Relaxed point defects in Hg2ZnO3 (Cmc21)

Each is one defect in a periodic cell, named by the atoms that it adds and removes. Nearby atoms may have rearranged, and its site needn't be the most stable one. Unless it was free, the lattice is the bulk crystal's, which may come from another functional.

One O vacancy (Hg24O35Zn12, charge +2), loosely relaxed in r2SCAN:
71
Lattice="-10.6327 0 0 -5.3164 9.392 0 0 0 -11.0841" pbc="T T T"
Hg -3.889 4.03 -11.037
Hg -7.339 4.334 -11.038
Hg -12.244 7.014 -11.007
Hg -8.401 0.754 -10.794
O -6.857 8.337 -10.81
O -3.603 1.857 -10.617
O -6.836 2.174 -10.627
O -12.369 4.874 -10.581
O -9.248 5.342 -10.624
O -10.359 2.299 -10.409
O -5.408 5.476 -10.35
O -14.295 8.157 -10.445
O -10.784 8.633 -10.441
Zn -10.817 2.359 -8.593
Hg -6.997 8.433 -8.522
Zn -10.687 8.475 -8.492
Zn -5.503 5.307 -8.394
Hg -3.444 1.939 -8.278
Hg -9.28 5.528 -8.258
Hg -12.565 4.934 -8.224
Hg -6.614 2.493 -8.115
Hg -14.064 7.608 -8.036
O -3.97 4.16 -7.87
O -7.197 4.46 -7.891
O -12.041 7.231 -7.854
O -9.009 7.645 -7.89
O -1.416 1.161 -7.799
O -5.439 0.83 -7.631
O -10.601 3.92 -7.553
O -5.41 7.103 -7.568
Zn -5.275 1.009 -5.643
Zn -10.678 4.057 -5.569
Zn -5.363 7.264 -5.569
Hg -3.982 3.987 -5.454
Hg -8.872 7.593 -5.519
Hg -1.321 1.14 -5.431
Hg -7.423 4.355 -5.399
Hg -8.317 0.713 -5.274
O -3.567 1.854 -5.275
Hg -12.035 6.958 -5.325
O -6.842 2.188 -5.195
O -12.429 4.896 -5.206
O -9.304 5.384 -5.095
O -14.318 8.164 -5.143
O -6.899 8.35 -5.077
O -10.257 2.336 -4.807
O -5.438 5.468 -4.814
O -10.845 8.659 -4.806
Hg -3.57 1.824 -2.851
Zn -10.409 2.135 -2.848
Zn -5.399 5.271 -2.828
Zn -10.715 8.478 -2.815
Hg -12.604 4.986 -2.723
Hg -9.281 5.5 -2.675
Hg -14.016 8.316 -2.653
Hg -6.83 8.303 -2.717
Hg -7.124 2.358 -2.593
O -1.485 1.191 -2.487
O -8.98 7.633 -2.441
O -3.909 4.078 -2.34
O -7.117 4.498 -2.347
O -12.112 7.189 -2.304
O -8.911 1.063 -2.206
O -5.439 0.888 -2.077
O -10.649 3.918 -2.059
O -5.165 7.031 -2.015
Hg -1.483 1.206 -0.176
Zn -5.292 1.049 -0.11
Zn -10.655 4.092 -0.094
Zn -5.241 7.257 -0.056
Hg -8.903 7.549 -0.051

One Hg vacancy (Hg23O36Zn12, charge -2), loosely relaxed in r2SCAN:
71
Lattice="-10.6327 0 0 -5.3164 9.392 0 0 0 -11.0841" pbc="T T T"
Hg -9.061 7.301 -11.068
Hg -12.58 7.601 -11.063
Hg -3.615 3.989 -10.981
Hg -7.185 4.119 -11.006
Hg -0.986 0.81 -10.905
O -6.961 8.151 -10.768
O -3.252 1.837 -10.719
O -9.073 5.122 -10.687
O -12.286 5.287 -10.739
O -14.549 8.342 -10.56
O -6.156 2.303 -10.384
O -5.248 5.362 -10.359
O -10.665 8.629 -10.316
O -10.537 2.478 -10.248
Hg -7.398 1.825 -8.816
Hg -3.685 2.011 -8.409
Zn -5.354 5.218 -8.398
Hg -12.523 5.385 -8.421
Zn -10.695 2.246 -8.321
Hg -7.148 8.315 -8.32
Hg -14.437 8.448 -8.316
Zn -10.717 8.452 -8.335
Hg -8.984 5.12 -8.247
O -6.989 4.248 -7.959
O -1.584 1.109 -7.853
O -9.126 7.37 -7.919
O -3.743 4.233 -7.835
O -12.347 7.526 -7.819
O -9.058 1.28 -7.668
O -5.35 0.829 -7.562
O -10.821 4.04 -7.562
O -5.413 7.01 -7.575
Hg -6.907 4.107 -5.708
Zn -5.248 0.995 -5.626
Zn -10.721 4.192 -5.601
Zn -5.357 7.191 -5.604
Hg -1.559 0.902 -5.521
Hg -3.459 4.055 -5.502
Hg -9.044 7.225 -5.538
Hg -12.539 7.422 -5.446
Hg -8.78 1.18 -5.338
O -8.998 5.034 -5.154
O -7.001 8.135 -5.073
O -14.503 8.334 -5.099
O -3.619 1.898 -5.026
O -6.755 2.035 -4.953
O -12.244 5.242 -4.992
O -10.732 2.417 -4.827
O -5.246 5.414 -4.825
O -10.646 8.596 -4.808
Zn -10.583 2.211 -2.859
Zn -5.279 5.21 -2.879
O -8.86 1.274 -2.803
Hg -8.977 5.041 -2.823
Zn -10.655 8.405 -2.846
Hg -3.248 2.001 -2.686
Hg -7.161 8.234 -2.708
Hg -6.774 2.1 -2.589
Hg -12.537 5.421 -2.605
Hg -14.557 8.613 -2.57
O -9.104 7.283 -2.355
O -1.338 0.972 -2.258
O -3.72 4.152 -2.324
O -6.911 4.314 -2.295
O -12.318 7.57 -2.311
O -5.128 0.764 -1.991
O -10.766 3.949 -2.029
O -5.219 6.98 -2.032
Zn -10.742 4.156 -0.062
Zn -4.952 0.962 -0.05
Zn -5.312 7.118 -0.047

One interstitial O atom (Hg24O37Zn12, charge -2), relaxed in r2SCAN:
73
Lattice="-10.6327 0 0 -5.3164 9.392 0 0 0 -11.0841" pbc="T T T"
Zn -5.321 0.965 -11.057
Hg -12.138 7.144 -11.073
Hg -9.185 0.811 -11.001
Hg -7.115 3.887 -10.96
Hg -8.667 7.494 -11.008
O -8.751 5.273 -10.768
O -14.2 8.051 -10.724
O -6.718 8.585 -10.663
O -7.032 1.767 -10.589
O -3.893 2.184 -10.497
O -5.324 5.459 -10.364
O -10.525 2.342 -10.265
O -10.468 8.592 -10.274
O -11.196 5.567 -9.838
Hg -12.651 4.965 -8.504
Hg -9.117 5.323 -8.378
Zn -5.484 5.296 -8.363
Zn -10.65 2.147 -8.31
Hg -14.178 8.113 -8.291
Zn -10.641 8.338 -8.34
Hg -7.1 8.644 -8.3
Hg -7.291 2.042 -8.225
Hg -3.853 2.038 -8.23
O -7.037 4.242 -7.927
O -9.185 0.942 -7.822
O -1.723 1.377 -7.784
O -12.217 7.361 -7.757
O -8.964 7.475 -7.787
O -3.837 4.38 -7.668
O -5.477 7.119 -7.683
O -5.519 0.74 -7.533
O -10.587 3.897 -7.508
Zn -5.425 7.311 -5.714
Zn -5.445 0.875 -5.57
Zn -10.506 4.05 -5.6
Hg -9.012 0.684 -5.461
Hg -7.143 3.949 -5.51
Hg -12.084 7.139 -5.533
Hg -3.768 4.359 -5.405
Hg -8.579 7.242 -5.426
Hg -1.885 1.451 -5.347
O -3.935 2.036 -5.199
O -14.303 7.921 -5.085
O -6.839 8.543 -5.142
O -7.079 1.832 -5.039
O -12.146 4.964 -4.954
O -9.032 5.153 -4.99
O -5.734 5.58 -4.905
O -10.514 2.254 -4.779
O -10.539 8.523 -4.751
O -3.858 4.336 -3.042
Zn -5.543 5.351 -2.964
Zn -10.545 2.016 -2.809
Hg -12.127 4.728 -2.832
Hg -13.974 7.863 -2.754
Zn -10.485 8.357 -2.808
Hg -4.237 2.325 -2.679
Hg -6.777 8.609 -2.734
Hg -7.507 2.13 -2.6
Hg -8.975 5.36 -2.53
O -9.078 0.71 -2.377
O -1.689 1.336 -2.408
O -8.778 7.465 -2.365
O -6.835 4.113 -2.259
O -11.966 7.18 -2.254
O -5.363 7.036 -2.028
O -5.277 0.696 -1.933
O -9.91 3.576 -1.86
O -12.429 4.027 -0.836
Hg -1.914 1.501 -0.113
Hg -3.616 4.626 -0.11
Zn -5.351 7.293 -0.054
Zn -10.505 4.154 -0.013

One interstitial Hg atom (Hg25O36Zn12, charge +2), loosely relaxed in r2SCAN:
73
Lattice="-10.6327 0 0 -5.3164 9.392 0 0 0 -11.0841" pbc="T T T"
Hg -1.234 0.804 -11.027
Hg -8.443 1.033 -10.994
Zn -5.179 1.058 -11.035
O -12.36 4.904 -11.025
Hg -12.561 7.048 -10.919
O -6.94 8.07 -10.73
O -6.7 2.288 -10.647
O -9.217 5.303 -10.621
O -14.38 8.347 -10.58
O -3.442 1.854 -10.529
O -5.224 5.406 -10.422
O -10.524 2.399 -10.337
O -10.893 8.646 -10.344
Hg -2.079 3.447 -9.3
Zn -5.348 5.22 -8.48
Hg -7.068 7.828 -8.36
Zn -10.815 8.468 -8.405
Zn -10.349 2.171 -8.335
Hg -6.674 2.47 -8.267
Hg -9.413 5.278 -8.277
Hg -14.511 8.757 -8.179
O -1.22 0.885 -7.995
O -7.113 4.587 -7.968
Hg -3.258 1.157 -7.888
O -9.159 7.494 -7.918
O -8.685 1.38 -7.828
O -3.745 4.221 -7.839
Hg -13.147 5.891 -7.716
O -5.129 7.044 -7.662
O -10.977 3.891 -7.643
O -5.297 0.877 -7.536
O -12.331 7.723 -7.517
Zn -5.244 7.191 -5.66
Zn -10.861 4.093 -5.648
Hg -7.293 4.487 -5.571
Zn -5.302 1.058 -5.513
Hg -9.146 7.56 -5.536
Hg -1.071 0.736 -5.405
Hg -8.365 0.939 -5.38
Hg -3.824 3.777 -5.367
O -9.302 5.271 -5.298
O -6.97 8.09 -5.265
O -3.473 1.681 -5.16
O -6.756 2.305 -5.105
O -12.469 5.028 -5.064
Hg -12.4 7.194 -5.075
O -14.461 8.369 -5.021
O -10.465 2.343 -4.892
O -5.263 5.394 -4.942
O -10.829 8.723 -4.647
Zn -5.297 5.272 -2.972
Zn -10.385 2.126 -2.918
Hg -9.122 5.373 -2.893
Hg -3.264 1.62 -2.79
Hg -6.91 8.11 -2.787
Zn -10.715 8.469 -2.671
Hg -6.719 2.377 -2.639
O -3.846 3.964 -2.592
Hg -12.541 5.103 -2.644
Hg -14.172 8.525 -2.582
O -7.004 4.525 -2.373
O -9 7.527 -2.387
O -1.244 0.973 -2.328
O -8.74 1.275 -2.297
O -10.588 3.908 -2.185
O -12.216 7.317 -2.238
O -5.098 6.993 -2.077
O -5.229 0.879 -1.938
Hg -4.055 3.832 -0.377
Zn -10.558 4.094 -0.257
Zn -5.227 7.198 -0.111
Hg -7.259 4.511 -0.002
Hg -9.111 7.55 -0.02

One interstitial Zn atom (Hg24O36Zn13, charge +2), loosely relaxed in r2SCAN:
73
Lattice="-10.6327 0 0 -5.3164 9.392 0 0 0 -11.0841" pbc="T T T"
Zn -5.326 1.014 -11.082
Hg -7.008 4.214 -11.049
Hg -3.636 4.212 -11.028
Hg -12.442 7.418 -10.983
Hg -8.783 7.424 -10.962
O -12.23 5.172 -10.674
O -9.05 5.177 -10.676
O -6.898 2.03 -10.519
O -3.756 2.02 -10.518
O -14.518 8.474 -10.507
O -6.737 8.515 -10.521
O -10.64 2.231 -10.333
O -5.327 5.534 -10.295
O -10.628 8.604 -10.32
Zn -10.631 0.271 -9.585
Zn -5.323 5.167 -8.356
Zn -10.636 8.451 -8.372
Zn -10.647 2.411 -8.279
Hg -12.464 5.224 -8.349
Hg -8.865 5.192 -8.349
Hg -7.17 1.948 -8.213
Hg -3.455 1.921 -8.214
O -9.229 1.014 -8.074
Hg -14.097 8.084 -8.108
Hg -7.158 8.052 -8.107
O -1.408 1.005 -8.042
O -6.936 4.194 -7.863
O -3.723 4.165 -7.871
O -9.148 7.365 -7.754
O -12.113 7.373 -7.719
O -5.323 0.824 -7.577
O -5.313 6.968 -7.554
O -10.665 4.107 -7.498
Hg -8.928 0.961 -5.602
Zn -5.304 0.977 -5.628
Hg -1.652 0.969 -5.582
Zn -5.307 7.165 -5.578
Zn -10.628 4.163 -5.537
Hg -7.034 4.215 -5.532
Hg -3.543 4.184 -5.539
Hg -9.015 7.242 -5.387
Hg -12.206 7.261 -5.363
O -3.662 1.948 -5.199
O -6.948 1.966 -5.228
O -14.316 8.175 -5.186
O -6.933 8.177 -5.19
O -10.603 2.323 -4.925
O -12.229 5.099 -4.942
O -9.024 5.083 -4.944
O -5.288 5.412 -4.764
O -10.603 8.677 -4.666
Zn -10.629 2.167 -2.972
Hg -6.976 2.131 -2.933
Hg -3.728 2.119 -2.915
Zn -5.318 5.243 -2.807
Hg -14.266 8.252 -2.846
Hg -7.055 8.282 -2.843
Zn -10.636 8.446 -2.697
O -9.033 1.104 -2.551
O -1.6 1.126 -2.566
Hg -12.333 5.231 -2.59
Hg -8.976 5.229 -2.592
O -6.924 4.263 -2.291
O -3.715 4.251 -2.276
O -12.246 7.446 -2.215
O -9.031 7.433 -2.196
O -5.341 0.849 -1.952
O -10.645 3.827 -1.974
O -5.339 7.033 -2.022
Hg -8.673 1.245 -0.397
Hg -1.951 1.303 -0.415
Zn -5.32 7.26 -0.09
Zn -10.636 4.079 -0.013

O in place of one Hg atom (Hg23O37Zn12, charge -2), loosely relaxed in r2SCAN:
72
Lattice="-10.6327 0 0 -5.3164 9.392 0 0 0 -11.0841" pbc="T T T"
Hg -1.114 0.741 -10.985
O -10.387 2.403 -10.969
Hg -3.772 3.944 -10.969
Hg -12.374 7.351 -11.03
Hg -7.388 3.945 -10.938
O -3.252 1.797 -10.779
O -9.134 5.178 -10.836
O -14.451 8.119 -10.705
O -12.378 5.127 -10.61
O -6.913 8.09 -10.61
O -6.152 2.317 -10.37
O -5.373 5.285 -10.34
O -10.63 8.618 -10.33
O -9.483 2.318 -9.791
Hg -14.377 8.736 -8.683
Hg -7.142 1.893 -8.498
Hg -3.448 1.927 -8.403
Hg -9.111 5.065 -8.378
Zn -5.371 5.182 -8.381
Zn -10.626 8.421 -8.358
Hg -12.68 5.419 -8.246
Hg -7.007 8.099 -8.204
Zn -10.517 2.133 -8.126
O -1.432 0.994 -7.958
O -9.061 7.316 -7.959
O -3.779 4.116 -7.856
O -7.044 4.286 -7.912
O -12.299 7.541 -7.909
O -5.211 0.801 -7.569
O -10.868 3.969 -7.582
O -5.158 6.99 -7.612
O -8.906 1.114 -7.406
Hg -7.064 4.124 -5.65
Zn -5.265 7.149 -5.657
Zn -5.184 1.002 -5.622
Zn -10.792 4.206 -5.622
Hg -9.097 7.235 -5.582
Hg -12.6 7.516 -5.608
Hg -1.425 0.87 -5.521
Hg -3.575 4.001 -5.483
O -6.985 8.1 -5.266
Hg -8.701 1.076 -5.155
O -9.086 5.064 -5.154
O -3.52 1.844 -5.054
O -12.342 5.274 -5.13
O -6.669 2.063 -4.947
O -10.708 2.431 -4.846
O -5.295 5.38 -4.834
O -14.521 8.233 -4.84
O -10.686 8.595 -4.845
Zn -10.586 2.248 -2.856
Zn -5.347 5.227 -2.882
Hg -7.078 8.203 -2.898
Zn -10.679 8.425 -2.886
O -8.853 1.322 -2.771
Hg -9.026 5.089 -2.804
Hg -12.705 5.482 -2.792
Hg -3.249 2.011 -2.691
Hg -6.736 2.191 -2.557
O -9.076 7.362 -2.435
Hg -14.487 8.63 -2.391
O -1.346 0.964 -2.338
O -3.788 4.151 -2.335
O -6.989 4.362 -2.296
O -12.304 7.563 -2.283
O -10.896 4.046 -2.183
O -5.16 0.774 -2.013
O -5.285 6.993 -2.028
Zn -10.82 4.285 -0.228
Zn -5.002 0.962 -0.062
Zn -5.352 7.009 -0.055
Hg -8.952 7.388 -0.09

O in place of one Hg atom (Hg23O37Zn12, charge -1, atomic moments summing to 0.9 μB), loosely relaxed in r2SCAN:
72
Lattice="-10.6327 0 0 -5.3164 9.392 0 0 0 -11.0841" pbc="T T T"
Hg -1.383 0.646 -11.071
Hg -3.686 3.965 -11
Hg -12.451 7.397 -11.034
O -10.523 2.455 -10.874
Hg -7.293 4.016 -10.938
O -3.289 1.818 -10.769
O -9.079 5.173 -10.812
O -14.465 8.281 -10.742
O -12.32 5.174 -10.603
O -6.889 7.962 -10.555
O -5.26 5.305 -10.351
O -6.165 2.322 -10.343
O -10.637 8.612 -10.326
O -9.665 2.344 -9.857
Hg -14.387 8.566 -8.585
Hg -7.158 1.861 -8.516
Hg -3.448 1.915 -8.363
Zn -5.33 5.162 -8.396
Zn -10.649 8.424 -8.354
Hg -9.091 5.091 -8.345
Hg -12.646 5.395 -8.244
Hg -7.041 8.027 -8.178
O -1.45 0.924 -8.011
Zn -10.556 2.055 -7.985
O -3.748 4.1 -7.856
O -7.021 4.299 -7.947
O -9.099 7.313 -7.928
O -12.302 7.522 -7.872
O -5.223 0.799 -7.559
O -10.827 3.913 -7.618
O -5.146 6.967 -7.589
O -8.897 1.136 -7.456
Hg -7.003 4.137 -5.695
Zn -5.191 1.001 -5.616
Zn -10.779 4.18 -5.641
Zn -5.267 7.145 -5.633
Hg -12.647 7.494 -5.556
Hg -1.413 0.796 -5.491
Hg -3.547 3.974 -5.479
Hg -9.177 7.218 -5.546
O -7.016 8.053 -5.274
O -9.064 5.037 -5.213
O -12.319 5.262 -5.175
Hg -8.657 1.103 -5.149
O -3.509 1.82 -5.064
O -6.667 2.079 -4.932
O -10.72 2.39 -4.878
O -14.555 8.31 -4.86
O -5.25 5.374 -4.833
O -10.718 8.603 -4.831
Zn -10.617 2.273 -2.881
Hg -8.968 5.081 -2.868
Zn -5.294 5.24 -2.881
Hg -7.057 8.133 -2.902
Zn -10.684 8.43 -2.874
Hg -12.719 5.519 -2.816
O -8.866 1.409 -2.677
Hg -3.27 1.979 -2.727
Hg -6.729 2.221 -2.542
O -3.743 4.14 -2.355
O -9.078 7.367 -2.428
Hg -14.496 8.722 -2.371
O -1.339 0.957 -2.33
O -6.946 4.4 -2.285
O -12.319 7.576 -2.292
O -10.871 4.086 -2.23
O -5.222 7.023 -2.051
O -5.172 0.784 -2
Zn -10.771 4.44 -0.325
Zn -5.04 0.965 -0.053
Zn -5.273 7.028 -0.075
Hg -8.974 7.398 -0.087

O in place of one Zn atom (Hg24O37Zn11, charge +1, atomic moments summing to 0.9 μB), loosely relaxed in r2SCAN:
72
Lattice="-10.6327 0 0 -5.3164 9.392 0 0 0 -11.0841" pbc="T T T"
Hg -7.166 3.882 -10.994
O -12.173 5.012 -10.96
Hg -8.568 7.34 -11.023
Hg -1.929 1.818 -10.868
Hg -9.293 0.634 -10.797
O -10.567 2.312 -10.708
O -6.741 8.573 -10.674
O -7.132 1.767 -10.629
O -3.964 2.133 -10.624
O -14.216 7.926 -10.598
O -8.956 5.215 -10.503
O -5.543 5.45 -10.426
O -10.48 8.549 -10.345
Hg -12.186 5.204 -8.746
Zn -5.315 5.301 -8.481
Zn -10.454 8.415 -8.391
Hg -6.714 8.703 -8.43
Hg -7.66 2.093 -8.196
Hg -13.888 7.818 -8.191
Hg -4.285 2.393 -8.115
Hg -8.262 5.643 -8.123
O -6.846 4.07 -7.96
O -3.639 4.382 -8.038
O -8.995 0.562 -7.852
O -11 2.294 -7.896
O -11.823 7.135 -7.784
O -8.731 7.657 -7.836
O -1.549 1.655 -7.693
O -5.397 0.748 -7.558
O -5.341 7.061 -7.639
O -11.017 3.591 -7.461
Zn -5.321 7.282 -5.669
Hg -9.309 0.845 -5.598
Zn -5.462 0.946 -5.585
Hg -3.466 4.438 -5.565
Zn -10.555 4.043 -5.416
Hg -8.524 7.168 -5.356
Hg -12.054 7.377 -5.419
Hg -6.798 3.833 -5.325
O -8.918 5.034 -5.285
O -14.224 8.037 -5.17
Hg -2.244 1.073 -5.146
O -7.155 1.768 -5.05
O -4.003 2.255 -5.11
O -12.123 5.147 -5.086
O -6.774 8.479 -5.126
O -5.461 5.48 -4.902
O -10.727 2.249 -4.754
O -10.336 8.609 -4.805
Zn -5.399 5.351 -2.911
Zn -10.725 2.141 -2.762
Hg -14.144 8.167 -2.832
Zn -10.491 8.441 -2.848
Hg -12.172 5.04 -2.714
Hg -8.58 5.401 -2.744
Hg -7.478 1.951 -2.614
Hg -4.132 2.353 -2.621
O -3.688 4.47 -2.472
O -12.117 7.346 -2.479
O -1.892 1.433 -2.422
O -6.828 4.093 -2.373
Hg -6.819 8.759 -2.431
O -8.891 7.486 -2.297
O -9.309 0.877 -2.242
O -10.336 3.976 -2.154
O -5.482 7.099 -2.064
O -5.459 0.784 -2.017
Zn -10.37 4.153 -0.186
Hg -12.084 7.383 -0.185
Hg -3.722 4.448 -0.075
Zn -5.343 7.246 -0.085
Zn -5.445 0.938 -0.021

Hg in place of one O atom (Hg25O35Zn12, charge +2), relaxed in r2SCAN:
72
Lattice="-10.6327 0 0 -5.3164 9.392 0 0 0 -11.0841" pbc="T T T"
Hg -8.627 1.096 -10.998
Hg -3.831 4.014 -11
Hg -7.288 4.384 -10.996
Hg -8.92 7.488 -11.047
O -14.502 8.308 -10.821
O -3.65 1.832 -10.651
O -9.28 5.249 -10.65
O -6.807 2.19 -10.528
O -12.407 4.961 -10.468
O -6.954 8.252 -10.544
O -10.579 2.309 -10.44
O -5.374 5.473 -10.321
O -10.844 8.594 -10.325
Hg -13.73 7.721 -8.967
Zn -10.999 2.399 -8.603
Zn -10.706 8.397 -8.368
Hg -3.512 1.751 -8.333
Zn -5.394 5.342 -8.345
Hg -9.25 5.454 -8.29
Hg -6.799 8.194 -8.212
Hg -6.577 2.53 -8.091
Hg -12.682 4.966 -8.047
O -3.994 4.009 -7.878
O -8.972 7.601 -7.936
O -1.506 1.088 -7.833
O -7.117 4.529 -7.843
Hg -9.029 0.851 -7.68
O -12.135 7.201 -7.697
O -5.485 0.792 -7.561
O -10.664 3.934 -7.558
O -5.003 7.09 -7.591
Zn -5.265 0.996 -5.581
Zn -10.676 4.067 -5.571
Zn -5.182 7.265 -5.644
Hg -8.964 7.547 -5.567
Hg -1.325 1.09 -5.461
Hg -3.973 3.891 -5.444
Hg -7.335 4.425 -5.402
Hg -12.376 7.07 -5.327
O -6.871 8.247 -5.301
O -12.423 4.893 -5.203
O -3.542 1.787 -5.141
O -9.27 5.334 -5.072
O -6.718 2.256 -5.038
Hg -8.279 0.846 -4.902
O -14.34 8.269 -4.861
O -10.322 2.337 -4.783
O -5.325 5.478 -4.84
O -10.811 8.62 -4.814
Hg -7.007 8.271 -2.964
Hg -12.668 4.956 -2.863
Zn -5.436 5.292 -2.866
Zn -10.733 8.457 -2.858
Hg -3.544 1.882 -2.751
Zn -10.48 2.148 -2.819
Hg -9.299 5.431 -2.687
O -1.49 1.116 -2.453
Hg -6.828 2.421 -2.497
O -12.2 7.223 -2.402
Hg -14.199 8.331 -2.438
O -8.877 1.179 -2.275
O -3.979 4.104 -2.289
O -7.161 4.515 -2.344
O -9.057 7.585 -2.314
O -10.777 3.926 -2.053
O -5.376 7.046 -2.05
O -5.45 0.813 -2.002
Hg -1.571 0.96 -0.156
Hg -12.025 6.948 -0.18
Zn -10.779 4.099 -0.098
Zn -5.455 7.199 -0.114
Zn -5.35 0.983 -0.026

Zn in place of one O atom (Hg24O35Zn13, charge +2), loosely relaxed in r2SCAN:
72
Lattice="-10.6327 0 0 -5.3164 9.392 0 0 0 -11.0841" pbc="T T T"
Hg -6.908 4.282 -11.068
Hg -8.872 7.111 -11.047
O -6.883 1.871 -10.93
Hg -12.428 8.2 -10.901
O -6.958 8.248 -10.686
O -14.47 8.444 -10.67
O -3.454 2.048 -10.612
O -9.03 4.907 -10.596
O -5.126 5.482 -10.385
O -12.107 4.101 -10.258
O -10.461 8.626 -10.278
Zn -2.341 2.749 -9.103
Hg -12.102 5.671 -8.892
Hg -7.477 2.083 -8.834
Zn -5.174 5.294 -8.429
Hg -7.096 8.573 -8.391
Zn -10.553 8.422 -8.287
Hg -8.792 5.187 -8.199
Hg -14.415 8.424 -8.226
O -1.623 1.385 -7.957
O -3.581 4.102 -8.033
O -6.771 4.182 -8.004
O -12.249 7.448 -7.883
O -8.951 7.422 -7.862
Hg -4.638 2.356 -7.779
O -9 1.163 -7.647
O -10.644 4.11 -7.571
O -5.394 7.044 -7.649
Zn -10.587 2.207 -7.499
O -5.72 0.678 -7.403
Hg -6.83 4.029 -5.665
Zn -5.354 7.197 -5.678
Zn -10.571 4.221 -5.595
Hg -1.995 0.912 -5.492
Hg -8.921 7.181 -5.504
Hg -12.387 7.35 -5.503
Zn -5.413 0.878 -5.411
Hg -3.273 4.297 -5.432
Hg -8.741 0.992 -5.279
O -3.827 2.086 -5.24
O -10.7 2.282 -5.147
O -8.86 5.002 -5.119
O -14.393 8.196 -5.143
O -6.911 8.214 -5.129
O -12.049 5.234 -4.885
O -5.219 5.413 -4.918
O -6.866 2.001 -4.81
O -10.566 8.501 -4.705
Zn -10.685 2.118 -3.153
Zn -5.237 5.276 -2.96
Hg -3.625 2.174 -2.83
Hg -8.712 4.988 -2.824
Hg -7.21 8.25 -2.768
Hg -14.418 8.339 -2.756
Zn -10.597 8.358 -2.742
O -1.609 1.077 -2.576
O -3.516 4.37 -2.552
O -9.073 1.155 -2.496
Hg -6.972 1.933 -2.474
Hg -11.991 5.503 -2.494
O -6.72 4.202 -2.268
O -9.095 7.175 -2.281
O -12.307 7.574 -2.157
O -10.666 3.816 -2.133
O -5.382 6.995 -2.051
O -5.085 0.741 -1.954
Hg -3.568 4.284 -0.35
Hg -1.495 1.066 -0.259
Zn -10.469 3.833 -0.192
Hg -9.395 1.356 -0.094
Zn -5.339 7.268 -0.1
Zn -5.034 1.053 0
